Crystal record: CsRbKScH6 (F-43m)

This crystal was derived from Rb2KScH6 (Fm-3m; itself a randomly generated crystal) by replacing 50% of the Rb by Cs in an ordered pattern.

PBE: plane-wave DFT (Quantum ESPRESSO), gave the structure
HSE06: hybrid DFT (VASP), at the PBE geometry
MACE-MPA-0: machine-learned potential, relaxed for itself
revTPSS: meta-GGA DFT (VASP), at the PBE geometry

The HSE06 k-mesh misses a band edge, which was reached by a step of 0.26 eV along the PBE bands.

The crystal is cubic, F-43m (No. 216), with a = 9.284 Å. Its sites are H 24f (0, 0, 0.216); K 4b (0, 0, 1/2); Sc 4a (0, 0, 0); Cs 4d (1/4, 1/4, 3/4); Rb 4c (1/4, 1/4, 1/4). K has 6 H at 2.64 Å; Sc has 6 H at 2.00 Å.

At 0 K, PBE finds no imaginary vibration at the zone centre, though MACE-MPA-0 finds it unstable, with imaginary vibration at the zone centre (down to 307i cm⁻¹).

Property | Method and value
Band gap (eV) | PBE gives 2.89, HSE06 gives 4.31, revTPSS gives 3.41
Formation energy (eV/atom) | PBE gives −0.293, MACE-MPA-0 gives −0.337
Volume per atom (Å³) | PBE gives 20.00, MACE-MPA-0 gives 19.93
Mean static permittivity | PBE gives 13.5
Bulk modulus (GPa) | MACE-MPA-0 gives 18
Harmonic-mean electron mass (m_e) | PBE gives 0.839, revTPSS gives 0.826
Harmonic-mean hole mass (m_e) | PBE gives 1.32, revTPSS gives 1.40
Mean electronic permittivity | PBE gives 3.12
Shear modulus (GPa) | MACE-MPA-0 gives 12

In PBE the gap is direct; the valence edge is mainly H s; the conduction edge is mainly Sc d.

Computing times, on virtual CPUs of a shared server
Method | k-points | One run
PBE (Quantum ESPRESSO) | 5×5×5 | 3.6 min on 1 CPU
revTPSS (VASP) | 5×5×5 | not given
HSE06 (VASP) | 3×3×3 | not given
MACE-MPA-0 | n/a | under 1 s on 1 CPU
One run is the wall time to compute the 10-atom cell from scratch, at fixed geometry with those k-points, plus any analysis of its bands, orbitals and charges, which differs between methods.